Relaxed structures from a DFT study of the reaction O-H* + O-Zr(C5H5)(NMe2)2* → (O)2Zr(C5H5)(NMe2)* + HNMe2 (later ligand exchange; following O-H* + ZrCp(NMe2)3 → O-Zr(C5H5)(NMe2)2* + HNMe2; the grafted Zr is bonded to one O and two OH of the surface) on hydroxylated α-Al2O3(0001), with 15.3 bridging OH per nm²

They can include metastable forms and reference structures, such as a clean host or a free molecule. Learned potentials proposed many of the starting structures, and made any amorphous part.

A slab (Al49C9H37N2O84Zr), relaxed in r2SCAN+rVV10 with the first 35 atoms held:
182
Lattice="12.5758 0 0 -6.2879 10.891 0 0 0 25" pbc="T T F"
Al 0.001 0 6
Al 8.085 1.556 6
Al 3.594 3.112 6
Al -0.897 4.668 6
Al 7.187 6.224 6
Al 2.696 7.78 6
Al -1.796 9.335 6
O 11.002 0.59 6.137
O 1.299 1.069 6.137
O 3.871 1.453 6.137
O 6.511 2.146 6.137
O 9.383 2.625 6.137
O -0.621 3.009 6.137
O 2.019 3.702 6.137
O 4.892 4.181 6.137
O 7.464 4.565 6.137
O -2.472 5.258 6.137
O 0.401 5.737 6.137
O 2.972 6.121 6.137
O 5.612 6.814 6.137
O -4.091 7.293 6.137
O -1.519 7.677 6.137
O 1.121 8.369 6.137
O 3.994 8.848 6.137
O 6.565 9.233 6.137
O -3.37 9.925 6.137
O -0.498 10.404 6.137
O 2.074 10.789 6.137
Al 5.391 1.038 7.002
Al 0.899 2.594 7.002
Al 8.984 4.149 7.002
Al 4.492 5.705 7.002
Al 0.001 7.261 7.002
Al -4.491 8.817 7.002
Al 3.594 10.373 7.002
Al 2.696 0.517 7.283
Al 10.779 2.073 7.282
Al 6.29 3.629 7.28
Al 1.798 5.19 7.279
Al -2.695 6.744 7.279
Al 5.39 8.298 7.28
Al 0.899 9.854 7.282
O 4.272 0.07 8.287
O 6.785 0.559 8.281
O 9.599 0.934 8.28
O -0.215 1.624 8.287
O 2.296 2.119 8.288
O 5.105 2.489 8.284
O 7.873 3.172 8.281
O 10.389 3.666 8.282
O 0.615 4.043 8.284
O 3.376 4.728 8.277
O 5.891 5.221 8.277
O 8.703 5.596 8.277
O -1.116 6.289 8.275
O 1.397 6.785 8.272
O 4.211 7.155 8.27
O 6.973 7.843 8.277
O -3.095 8.34 8.274
O -0.289 8.716 8.277
O 2.479 9.404 8.275
O 4.993 9.895 8.275
O -4.778 10.27 8.281
Al 3.598 3.115 9.147
Al -0.898 4.675 9.142
Al 7.192 6.219 9.147
Al 8.087 1.548 9.158
Al 2.698 7.785 9.152
Al -1.801 9.332 9.16
Al 6.284 10.885 9.153
Al 5.387 1.035 9.619
Al 0.899 2.591 9.607
Al 8.984 4.14 9.611
Al 4.5 5.714 9.601
Al -0.002 7.281 9.607
Al -4.498 8.811 9.612
Al 3.586 10.366 9.617
O 2.972 6.342 10.419
O -1.532 7.892 10.449
O 8.359 0.127 10.465
O 11.186 0.471 10.472
O 1.106 0.962 10.475
O 3.852 1.689 10.475
O 6.694 2.038 10.467
O 9.208 2.52 10.478
O -0.596 3.225 10.499
O 2.186 3.611 10.496
O 4.694 4.081 10.473
O 7.469 4.78 10.458
O -2.281 5.13 10.465
O 0.208 5.633 10.455
O 5.811 6.695 10.452
O 8.306 7.18 10.459
O 1.308 8.267 10.45
O 3.81 8.736 10.454
O 6.556 9.442 10.466
O -3.19 9.807 10.465
O -0.696 10.299 10.477
Al 1.809 5.269 11.333
Al 2.687 0.506 11.367
Al 10.789 2.06 11.401
Al 6.295 3.626 11.385
Al -2.689 6.736 11.375
Al 5.376 8.263 11.419
Al 0.897 9.854 11.412
Al 8.07 1.573 11.737
Al 3.576 3.149 11.715
Al -0.905 4.674 11.709
Al 7.176 6.236 11.711
Al 2.673 7.802 11.734
Al -1.812 9.355 11.745
Al 6.245 10.848 11.725
O 4.214 7.321 12.515
O 4.03 0.016 12.616
O 6.92 0.468 12.591
H 4.806 0.601 12.648
O 9.618 1.11 12.576
H 0.453 1.907 12.622
O 2.365 2.079 12.622
O 5.094 2.659 12.569
O 7.656 3.098 12.632
O -1.986 3.546 12.633
O 6.033 5.11 12.572
H 3.919 5.289 12.641
O 8.719 5.754 12.565
O -1.295 6.2 12.595
O 1.585 6.668 12.6
H -0.538 6.806 12.553
O 6.782 7.747 12.626
O -2.936 8.211 12.609
H 7.537 8.356 12.635
O -0.278 8.95 12.574
O 2.282 9.338 12.606
O 5.12 9.751 12.606
H 3.049 9.934 12.63
O -4.763 10.446 12.55
O -0.415 1.485 12.65
H 8.391 3.734 12.664
O 0.677 4.385 12.694
O 3.163 4.671 12.663
H 1.053 3.498 12.795
H -0.012 8.401 13.337
H 6.359 4.858 13.438
H 7.166 0.128 13.454
H 9.766 1.331 13.495
H 2.721 1.768 13.46
H 5.319 2.842 13.48
H -1.601 3.273 13.469
H 8.856 6.049 13.466
H 4.154 7.099 13.477
H -2.559 7.947 13.453
H 5.394 9.423 13.465
H -4.551 10.534 13.477
Zr 1.523 5.787 14.422
H 0.538 2.61 14.635
H 4.449 4.542 14.71
H 1.643 9.052 14.819
N 3.543 6.421 15.004
N 0.261 7.471 14.992
H 5.563 5.858 15.13
H -1.579 6.453 15.137
H -1.689 8.222 15.199
C 0.79 3.398 15.329
C 4.564 5.436 15.321
H 0.026 9.541 15.3
C 0.79 8.758 15.429
C -1.087 7.349 15.511
H 3.248 8.453 15.515
H -1.17 4.4 15.64
H 2.963 3.088 15.685
H 4.865 7.833 15.825
C 2.058 3.639 15.892
C -0.115 4.339 15.864
C 3.794 7.577 15.853
H 4.551 5.131 16.38
H 1.078 8.765 16.493
H -1.136 7.344 16.613
C 1.925 4.702 16.818
C 0.592 5.131 16.803
H 3.541 7.402 16.913
H 2.714 5.124 17.421
H 0.184 5.932 17.398

A slab (Al49C9H37N2O84Zr), relaxed in r2SCAN+rVV10 with the first 35 atoms held:
182
Lattice="12.5758 0 0 -6.2879 10.891 0 0 0 25" pbc="T T F"
Al 0.001 0 6
Al 8.085 1.556 6
Al 3.594 3.112 6
Al -0.897 4.668 6
Al 7.187 6.224 6
Al 2.696 7.78 6
Al -1.796 9.335 6
O 11.002 0.59 6.137
O 1.299 1.069 6.137
O 3.871 1.453 6.137
O 6.511 2.146 6.137
O 9.383 2.625 6.137
O -0.621 3.009 6.137
O 2.019 3.702 6.137
O 4.892 4.181 6.137
O 7.464 4.565 6.137
O -2.472 5.258 6.137
O 0.401 5.737 6.137
O 2.972 6.121 6.137
O 5.612 6.814 6.137
O -4.091 7.293 6.137
O -1.519 7.677 6.137
O 1.121 8.369 6.137
O 3.994 8.848 6.137
O 6.565 9.233 6.137
O -3.37 9.925 6.137
O -0.498 10.404 6.137
O 2.074 10.789 6.137
Al 5.391 1.038 7.002
Al 0.899 2.594 7.002
Al 8.984 4.149 7.002
Al 4.492 5.705 7.002
Al 0.001 7.261 7.002
Al -4.491 8.817 7.002
Al 3.594 10.373 7.002
Al 2.696 0.517 7.283
Al 10.779 2.073 7.282
Al 6.29 3.629 7.28
Al 1.797 5.19 7.278
Al -2.694 6.744 7.279
Al 5.39 8.299 7.28
Al 0.899 9.854 7.282
O 4.272 0.07 8.287
O 6.785 0.559 8.281
O 9.599 0.934 8.28
O -0.215 1.624 8.287
O 2.296 2.119 8.287
O 5.105 2.489 8.284
O 7.873 3.172 8.282
O 10.389 3.666 8.283
O 0.615 4.044 8.284
O 3.377 4.728 8.276
O 5.891 5.221 8.276
O 8.703 5.596 8.277
O -1.116 6.289 8.275
O 1.397 6.785 8.272
O 4.211 7.155 8.269
O 6.973 7.843 8.277
O -3.095 8.34 8.274
O -0.289 8.716 8.277
O 2.479 9.404 8.274
O 4.993 9.896 8.275
O -4.777 10.27 8.281
Al 3.598 3.115 9.146
Al -0.898 4.675 9.143
Al 7.192 6.219 9.147
Al 8.086 1.548 9.158
Al 2.698 7.785 9.15
Al -1.801 9.332 9.16
Al 6.284 10.885 9.153
Al 5.387 1.035 9.619
Al 0.899 2.591 9.607
Al 8.984 4.14 9.612
Al 4.501 5.714 9.601
Al -0.002 7.281 9.607
Al -4.498 8.811 9.612
Al 3.586 10.367 9.617
O 2.972 6.342 10.417
O 8.359 0.127 10.466
O 11.186 0.472 10.472
O 1.106 0.962 10.475
O 3.852 1.689 10.475
O 6.694 2.038 10.467
O 9.208 2.52 10.479
O -0.596 3.226 10.499
O 2.186 3.611 10.496
O 4.694 4.081 10.473
O 7.469 4.78 10.458
O -2.281 5.13 10.466
O 0.209 5.633 10.456
O 5.811 6.695 10.451
O 8.306 7.18 10.46
O -1.532 7.892 10.45
O 1.308 8.268 10.45
O 3.81 8.737 10.454
O 6.556 9.442 10.466
O -3.19 9.807 10.466
O -0.696 10.299 10.478
Al 1.811 5.269 11.332
Al 2.687 0.506 11.367
Al 10.789 2.061 11.402
Al 6.295 3.626 11.385
Al -2.69 6.736 11.376
Al 5.377 8.263 11.418
Al 0.896 9.854 11.414
Al 8.07 1.573 11.737
Al 3.576 3.148 11.715
Al -0.905 4.675 11.709
Al 7.174 6.236 11.711
Al 2.674 7.803 11.731
Al -1.811 9.355 11.746
Al 6.245 10.849 11.725
H -0.542 6.813 12.549
O 4.215 7.322 12.511
O 4.03 0.016 12.616
O 6.92 0.468 12.592
H 4.806 0.602 12.649
O 9.618 1.111 12.577
H 0.454 1.907 12.624
O 2.364 2.079 12.623
O 5.094 2.658 12.569
O 7.656 3.099 12.632
O -1.985 3.547 12.634
O 6.032 5.109 12.573
H 3.92 5.286 12.642
O 8.716 5.756 12.569
O -1.294 6.202 12.595
O 1.587 6.668 12.597
O 6.781 7.748 12.626
O -2.937 8.211 12.61
H 7.537 8.357 12.635
O -0.277 8.948 12.575
O 2.283 9.337 12.608
O 5.12 9.752 12.606
H 3.05 9.933 12.632
O -4.763 10.447 12.551
O -0.415 1.486 12.651
H 8.391 3.734 12.664
O 0.677 4.387 12.697
O 3.163 4.67 12.661
H 1.054 3.499 12.799
H -0.013 8.406 13.348
H 6.362 4.854 13.437
H 7.168 0.128 13.455
H 9.765 1.337 13.496
H 2.723 1.766 13.459
H 5.317 2.846 13.48
H -1.601 3.274 13.47
H 8.849 6.055 13.469
H 4.156 7.087 13.47
H -2.56 7.948 13.454
H 5.396 9.422 13.464
H -4.551 10.54 13.478
Zr 1.522 5.794 14.417
H 0.515 2.628 14.649
H 4.444 4.533 14.726
H 1.65 9.06 14.835
N 3.548 6.42 14.99
N 0.258 7.486 14.979
H 5.566 5.85 15.121
H -1.59 6.481 15.101
H -1.685 8.25 15.196
C 0.774 3.417 15.339
C 4.565 5.437 15.323
H 0.039 9.549 15.339
H 3.303 8.477 15.413
C 0.799 8.758 15.444
C -1.092 7.366 15.493
H 2.945 3.092 15.688
H -1.179 4.432 15.656
C 3.807 7.599 15.807
H 4.885 7.819 15.809
C 2.046 3.652 15.895
C -0.123 4.365 15.875
H 4.554 5.148 16.386
H 1.095 8.738 16.506
H -1.145 7.34 16.595
C 1.924 4.721 16.817
C 0.593 5.157 16.806
H 3.509 7.475 16.863
H 2.717 5.141 17.416
H 0.193 5.963 17.4

A slab (Al49C9H37N2O84Zr), relaxed in r2SCAN+rVV10 with the first 35 atoms held:
182
Lattice="12.5758 0 0 -6.2879 10.891 0 0 0 25" pbc="T T F"
Al 0.001 0 6
Al 8.085 1.556 6
Al 3.594 3.112 6
Al -0.897 4.668 6
Al 7.187 6.224 6
Al 2.696 7.78 6
Al -1.796 9.335 6
O 11.002 0.59 6.137
O 1.299 1.069 6.137
O 3.871 1.453 6.137
O 6.511 2.146 6.137
O 9.383 2.625 6.137
O -0.621 3.009 6.137
O 2.019 3.702 6.137
O 4.892 4.181 6.137
O 7.464 4.565 6.137
O -2.472 5.258 6.137
O 0.401 5.737 6.137
O 2.972 6.121 6.137
O 5.612 6.814 6.137
O -4.091 7.293 6.137
O -1.519 7.677 6.137
O 1.121 8.369 6.137
O 3.994 8.848 6.137
O 6.565 9.233 6.137
O -3.37 9.925 6.137
O -0.498 10.404 6.137
O 2.074 10.789 6.137
Al 5.391 1.038 7.002
Al 0.899 2.594 7.002
Al 8.984 4.149 7.002
Al 4.492 5.705 7.002
Al 0.001 7.261 7.002
Al -4.491 8.817 7.002
Al 3.594 10.373 7.002
Al 2.696 0.518 7.28
Al 10.781 2.075 7.281
Al 6.289 3.631 7.28
Al 1.796 5.186 7.282
Al -2.694 6.742 7.282
Al 5.391 8.299 7.28
Al 0.898 9.855 7.279
O 4.276 0.066 8.277
O 6.788 0.561 8.277
O 9.597 0.933 8.277
O -0.217 1.623 8.279
O 2.296 2.119 8.279
O 5.107 2.493 8.28
O 7.869 3.178 8.279
O 10.384 3.669 8.282
O 0.614 4.047 8.284
O 3.378 4.733 8.281
O 5.888 5.223 8.282
O 8.7 5.599 8.28
O -1.111 6.287 8.287
O 1.399 6.78 8.28
O 4.206 7.154 8.28
O 6.97 7.843 8.279
O -3.092 8.337 8.275
O -0.283 8.713 8.275
O 2.478 9.401 8.276
O 4.993 9.895 8.275
O -4.774 10.267 8.275
Al 0.004 0.001 9.146
Al 8.085 1.556 9.148
Al 3.594 3.113 9.144
Al 7.187 6.22 9.15
Al 2.695 7.778 9.144
Al -1.796 9.334 9.149
Al -0.899 4.664 9.166
Al 5.388 1.038 9.61
Al 0.903 2.596 9.614
Al 8.984 4.151 9.614
Al 4.485 5.705 9.617
Al -0.003 7.263 9.612
Al -4.492 8.816 9.61
Al 3.59 10.374 9.606
O 3.863 1.674 10.449
O 8.36 0.122 10.46
O 11.183 0.476 10.464
O 1.109 0.957 10.454
O 6.694 2.035 10.467
O 9.197 2.519 10.462
O -0.605 3.233 10.477
O 2.2 3.613 10.477
O 4.693 4.081 10.49
O 7.463 4.785 10.466
O -2.282 5.134 10.476
O 0.218 5.636 10.488
O 2.969 6.33 10.476
O 5.798 6.698 10.464
O 8.299 7.184 10.462
O -1.52 7.904 10.457
O 1.306 8.262 10.457
O 3.808 8.743 10.452
O 6.561 9.451 10.457
O -3.186 9.811 10.461
O -0.683 10.301 10.463
Al 2.692 0.508 11.399
Al 10.78 2.074 11.372
Al 6.291 3.628 11.395
Al 1.77 5.196 11.416
Al -2.69 6.735 11.378
Al 5.393 8.293 11.381
Al 0.899 9.854 11.382
Al 12.554 0.011 11.713
Al 8.064 1.574 11.719
Al 3.572 3.099 11.698
Al 7.164 6.24 11.719
Al 2.678 7.81 11.701
Al -1.819 9.354 11.717
Al -0.876 4.679 11.763
O 2.421 1.998 12.537
O 4.219 7.325 12.544
O 6.943 0.442 12.614
O 9.608 1.101 12.567
O -0.412 1.546 12.612
H 0.354 2.145 12.574
O 5.11 2.647 12.555
O 7.663 3.093 12.632
O -2.028 3.539 12.608
O 6.037 5.106 12.609
O 8.702 5.767 12.582
O -1.324 6.234 12.595
O 1.597 6.689 12.63
H -0.576 6.853 12.636
O 6.766 7.762 12.624
O -2.949 8.223 12.602
H 7.517 8.38 12.645
O -0.276 8.877 12.568
O 2.279 9.328 12.615
O 5.143 9.777 12.609
H 3.028 9.947 12.64
O -4.773 10.422 12.557
O -2.226 10.865 12.625
H 4.797 0.607 12.662
H 8.412 3.712 12.664
O 0.628 4.296 12.73
O 3.128 4.579 12.734
H 3.866 5.218 12.785
H 7.358 0.15 13.429
H -1.596 3.207 13.4
H 6.441 4.818 13.431
H 4.345 7.614 13.447
H -2.555 7.946 13.432
H 5.548 9.483 13.429
H 9.752 1.385 13.47
H 2.629 1.975 13.493
H 5.283 2.791 13.484
H 8.82 6.102 13.472
H 2.103 6.563 13.466
H -0.119 9.173 13.465
H -4.575 10.686 13.456
H -1.725 4.963 14.409
H 0.734 1.323 14.649
Zr 1.49 4.443 14.566
H 4.481 4.794 14.76
H 4.904 6.491 14.886
N 2.826 6.059 15.116
N 2.347 2.573 15.207
C -1.015 4.838 15.207
H 2.171 0.475 15.277
C 4.227 5.717 15.282
H 3.263 8.115 15.297
C 1.541 1.376 15.382
H -0.331 6.921 15.479
H -1.013 2.648 15.609
H 1.587 7.696 15.603
C 2.608 7.347 15.741
C -0.632 3.636 15.829
C -0.259 5.884 15.767
H 4.07 1.679 16.032
C 3.406 2.541 16.2
H 4.02 3.438 16.179
H 4.488 5.591 16.346
H 1.094 1.317 16.388
C 0.334 3.947 16.821
C 0.56 5.331 16.788
H 2.829 7.338 16.822
H 3.009 2.438 17.225
H 1.248 5.871 17.419
H 0.822 3.244 17.478

A slab (Al49C9H37N2O84Zr), relaxed in r2SCAN+rVV10 with the first 35 atoms held:
182
Lattice="12.5758 0 0 -6.2879 10.891 0 0 0 25" pbc="T T F"
Al 0.001 0 6
Al 8.085 1.556 6
Al 3.594 3.112 6
Al -0.897 4.668 6
Al 7.187 6.224 6
Al 2.696 7.78 6
Al -1.796 9.335 6
O 11.002 0.59 6.137
O 1.299 1.069 6.137
O 3.871 1.453 6.137
O 6.511 2.146 6.137
O 9.383 2.625 6.137
O -0.621 3.009 6.137
O 2.019 3.702 6.137
O 4.892 4.181 6.137
O 7.464 4.565 6.137
O -2.472 5.258 6.137
O 0.401 5.737 6.137
O 2.972 6.121 6.137
O 5.612 6.814 6.137
O -4.091 7.293 6.137
O -1.519 7.677 6.137
O 1.121 8.369 6.137
O 3.994 8.848 6.137
O 6.565 9.233 6.137
O -3.37 9.925 6.137
O -0.498 10.404 6.137
O 2.074 10.788 6.137
Al 5.39 1.038 7.002
Al 0.899 2.594 7.002
Al 8.984 4.149 7.002
Al 4.492 5.705 7.002
Al 0.001 7.261 7.002
Al -4.49 8.817 7.002
Al 3.594 10.373 7.002
Al 2.694 0.517 7.281
Al 10.78 2.073 7.281
Al 6.291 3.631 7.279
Al 1.797 5.191 7.282
Al -2.695 6.743 7.28
Al 5.389 8.298 7.282
Al 0.9 9.854 7.281
O 4.272 0.07 8.281
O 6.786 0.56 8.276
O 9.598 0.932 8.278
O -0.216 1.625 8.283
O 2.295 2.121 8.286
O 5.106 2.491 8.283
O 7.873 3.174 8.28
O 10.388 3.666 8.282
O 0.615 4.045 8.287
O 3.377 4.729 8.277
O 5.891 5.22 8.276
O 8.703 5.597 8.277
O -1.115 6.289 8.283
O 1.396 6.785 8.279
O 4.209 7.154 8.276
O 6.974 7.843 8.276
O -3.092 8.339 8.274
O -0.286 8.715 8.277
O 2.476 9.401 8.279
O 4.992 9.894 8.275
O -4.777 10.269 8.278
Al 3.596 3.118 9.145
Al 7.19 6.219 9.147
Al -1.798 9.336 9.149
Al 8.088 1.55 9.15
Al -0.9 4.669 9.153
Al 2.698 7.782 9.168
Al 6.285 10.889 9.151
Al 5.386 1.041 9.611
Al 0.901 2.594 9.612
Al 8.986 4.142 9.612
Al 4.496 5.714 9.606
Al -0.003 7.271 9.609
Al -4.499 8.811 9.61
Al 3.588 10.362 9.615
O 2.965 6.332 10.434
O 5.815 6.694 10.445
O 8.359 0.123 10.462
O 11.182 0.472 10.466
O 1.102 0.959 10.467
O 3.851 1.684 10.462
O 6.698 2.036 10.461
O 9.206 2.519 10.474
O -0.597 3.224 10.498
O 2.196 3.619 10.497
O 4.696 4.081 10.477
O 7.468 4.78 10.461
O -2.279 5.126 10.467
O 0.212 5.631 10.47
O 8.31 7.179 10.458
O -1.522 7.906 10.459
O 1.298 8.252 10.475
O 3.795 8.736 10.459
O 6.556 9.443 10.461
O -3.192 9.814 10.46
O -0.69 10.308 10.465
Al 2.677 0.51 11.376
Al 10.788 2.06 11.397
Al 6.298 3.627 11.381
Al 1.8 5.259 11.359
Al -2.684 6.732 11.377
Al 5.374 8.269 11.403
Al 0.903 9.853 11.382
Al 8.067 1.577 11.723
Al 3.58 3.125 11.708
Al -0.891 4.67 11.731
Al 7.174 6.242 11.714
Al -1.824 9.366 11.719
Al 6.242 10.852 11.722
Al 2.658 7.775 11.776
O 5.115 2.633 12.534
O 4.234 7.332 12.49
O 4.039 0.006 12.614
O 6.939 0.452 12.613
H 4.79 0.622 12.642
O 9.606 1.109 12.573
O -0.437 1.476 12.649
O 2.358 2.054 12.565
O 7.654 3.098 12.629
O -1.988 3.542 12.639
O 6.023 5.114 12.582
H 4.022 5.218 12.635
O 8.715 5.754 12.563
O -1.302 6.21 12.574
H -0.544 6.819 12.571
O 6.778 7.754 12.62
O -2.948 8.224 12.595
H 7.531 8.367 12.637
O -0.283 8.9 12.567
O 2.26 9.329 12.63
O 5.108 9.756 12.59
H 3.04 9.911 12.642
O -4.771 10.441 12.556
H 0.42 1.919 12.673
H 8.392 3.729 12.664
O 0.683 4.344 12.71
O 3.232 4.644 12.707
O 1.638 6.607 12.678
H 1.063 3.458 12.824
H 7.351 0.157 13.429
H 6.347 4.863 13.45
H 4.292 6.991 13.414
H 9.769 1.349 13.484
H 2.631 1.855 13.466
H 5.35 2.746 13.453
H -1.583 3.247 13.458
H 8.87 6.012 13.472
H -2.618 7.974 13.46
H -0.11 9.197 13.46
H 5.369 9.427 13.452
H -4.579 10.596 13.481
H -0.713 7.468 14.377
Zr 1.906 5.561 14.457
H 3.301 8.502 14.843
H 4.084 3.19 14.886
N 3.824 6.463 15.004
H 0.92 1.691 15.086
N 2.024 3.495 15.14
H 3.176 1.704 15.177
H 4.975 4.705 15.207
C -0.154 7.005 15.165
H 4.991 8.193 15.249
H -0.045 3.139 15.345
H -1.151 5.034 15.324
C 3.239 2.782 15.438
H 5.882 6.21 15.377
C 3.957 7.853 15.423
C 0.916 2.68 15.579
C 4.921 5.719 15.596
C -0.373 5.702 15.662
H 1.357 8.539 15.668
C 0.937 7.563 15.846
H 3.506 2.796 16.51
H 3.755 8.005 16.495
H 0.931 2.476 16.666
C 0.572 5.472 16.689
H 4.842 5.644 16.694
C 1.395 6.607 16.787
H 0.674 4.575 17.277
H 2.231 6.721 17.459

A slab (Al49C9H37N2O84Zr), relaxed in r2SCAN+rVV10 with the first 35 atoms held:
182
Lattice="12.5758 0 0 -6.2879 10.891 0 0 0 25" pbc="T T F"
Al 0.001 0 6
Al 8.085 1.556 6
Al 3.594 3.112 6
Al -0.897 4.668 6
Al 7.187 6.224 6
Al 2.696 7.78 6
Al -1.796 9.335 6
O 11.002 0.59 6.137
O 1.299 1.069 6.137
O 3.871 1.453 6.137
O 6.511 2.146 6.137
O 9.383 2.625 6.137
O -0.621 3.009 6.137
O 2.019 3.702 6.137
O 4.892 4.181 6.137
O 7.464 4.565 6.137
O -2.472 5.258 6.137
O 0.401 5.737 6.137
O 2.972 6.121 6.137
O 5.612 6.814 6.137
O -4.091 7.293 6.137
O -1.519 7.677 6.137
O 1.121 8.369 6.137
O 3.994 8.848 6.137
O 6.565 9.233 6.137
O -3.37 9.925 6.137
O -0.498 10.404 6.137
O 2.074 10.788 6.137
Al 5.39 1.038 7.002
Al 0.899 2.594 7.002
Al 8.984 4.149 7.002
Al 4.492 5.705 7.002
Al 0.001 7.261 7.002
Al -4.49 8.817 7.002
Al 3.594 10.373 7.002
Al 2.694 0.517 7.281
Al 10.78 2.073 7.281
Al 6.291 3.631 7.279
Al 1.797 5.191 7.282
Al -2.695 6.743 7.28
Al 5.39 8.298 7.282
Al 0.9 9.854 7.281
O 4.272 0.07 8.282
O 6.786 0.56 8.277
O 9.598 0.932 8.277
O -0.216 1.624 8.283
O 2.295 2.121 8.286
O 5.105 2.491 8.283
O 7.872 3.174 8.28
O 10.388 3.666 8.282
O 0.615 4.045 8.286
O 3.377 4.73 8.276
O 5.892 5.22 8.275
O 8.703 5.597 8.276
O -1.115 6.29 8.282
O 1.396 6.785 8.279
O 4.209 7.154 8.276
O 6.974 7.843 8.276
O -3.092 8.34 8.275
O -0.286 8.715 8.278
O 2.475 9.4 8.28
O 4.992 9.893 8.275
O -4.777 10.269 8.278
Al 3.595 3.118 9.144
Al 7.191 6.219 9.146
Al -1.798 9.336 9.15
Al 8.088 1.549 9.15
Al -0.899 4.669 9.153
Al 2.699 7.782 9.169
Al 6.285 10.888 9.151
Al 5.385 1.041 9.612
Al 0.901 2.593 9.612
Al 8.986 4.143 9.612
Al 4.497 5.715 9.604
Al -0.003 7.271 9.609
Al -4.498 8.811 9.611
Al 3.588 10.361 9.615
O 2.965 6.332 10.433
O 5.816 6.695 10.444
O 8.358 0.123 10.462
O 11.182 0.471 10.464
O 1.102 0.959 10.468
O 3.85 1.684 10.465
O 6.696 2.036 10.463
O 9.205 2.518 10.473
O -0.597 3.224 10.497
O 2.197 3.62 10.493
O 4.697 4.081 10.476
O 7.469 4.781 10.459
O -2.278 5.127 10.467
O 0.212 5.631 10.468
O 8.312 7.18 10.458
O -1.521 7.906 10.46
O 1.298 8.251 10.477
O 3.794 8.736 10.46
O 6.556 9.443 10.462
O -3.192 9.814 10.461
O -0.689 10.307 10.465
Al 2.677 0.51 11.382
Al 10.786 2.059 11.395
Al 6.298 3.628 11.382
Al 1.8 5.259 11.353
Al -2.682 6.733 11.378
Al 5.373 8.269 11.403
Al 0.903 9.853 11.384
Al 8.066 1.577 11.724
Al 3.581 3.125 11.705
Al -0.891 4.669 11.73
Al 7.177 6.243 11.711
Al -1.824 9.367 11.72
Al 6.242 10.852 11.721
Al 2.655 7.774 11.778
O 5.111 2.636 12.543
O 4.232 7.333 12.492
O 4.038 0.006 12.616
O 6.938 0.451 12.613
O 9.605 1.108 12.571
O -0.442 1.474 12.647
O 2.353 2.061 12.562
O 7.655 3.099 12.628
O -1.99 3.542 12.636
O 6.026 5.114 12.576
H 4.023 5.222 12.628
O 8.716 5.754 12.563
O -1.3 6.208 12.577
H -0.541 6.817 12.575
O 6.778 7.753 12.62
O -2.946 8.223 12.597
H 7.529 8.368 12.639
O -0.283 8.901 12.569
O 2.259 9.327 12.633
O 5.108 9.755 12.591
H 3.04 9.906 12.646
O -4.772 10.442 12.56
H 4.786 0.626 12.65
H 0.412 1.92 12.676
H 8.394 3.729 12.663
O 0.687 4.337 12.706
O 3.236 4.645 12.703
O 1.636 6.6 12.678
H 1.071 3.449 12.795
H 7.351 0.159 13.431
H 6.36 4.864 13.441
H 4.287 6.989 13.415
H 9.771 1.343 13.483
H 2.594 1.914 13.483
H 5.324 2.777 13.464
H -1.591 3.246 13.458
H 8.869 6.017 13.471
H -2.61 7.972 13.459
H -0.114 9.212 13.459
H 5.373 9.425 13.452
H -4.578 10.605 13.482
Zr 1.913 5.539 14.447
H -0.673 7.485 14.38
H 3.353 8.475 14.92
H 0.881 1.665 15.034
H 4.987 4.661 15.027
N 3.838 6.424 14.995
H 4.093 3.138 15.096
N 2.011 3.455 15.114
H 3.145 1.658 15.249
H -0.072 3.137 15.176
C -0.125 7.007 15.167
H -1.154 5.05 15.307
H 5.898 6.141 15.335
H 5.042 8.121 15.287
C 0.86 2.671 15.494
C 3.184 2.731 15.534
C 4.938 5.633 15.516
C 4.005 7.793 15.466
C -0.366 5.703 15.652
H 1.409 8.512 15.686
C 0.974 7.54 15.853
H 3.82 7.912 16.545
H 0.792 2.5 16.585
H 3.326 2.726 16.631
H 4.867 5.453 16.601
C 0.574 5.447 16.677
C 1.415 6.568 16.786
H 0.659 4.543 17.257
H 2.251 6.663 17.463
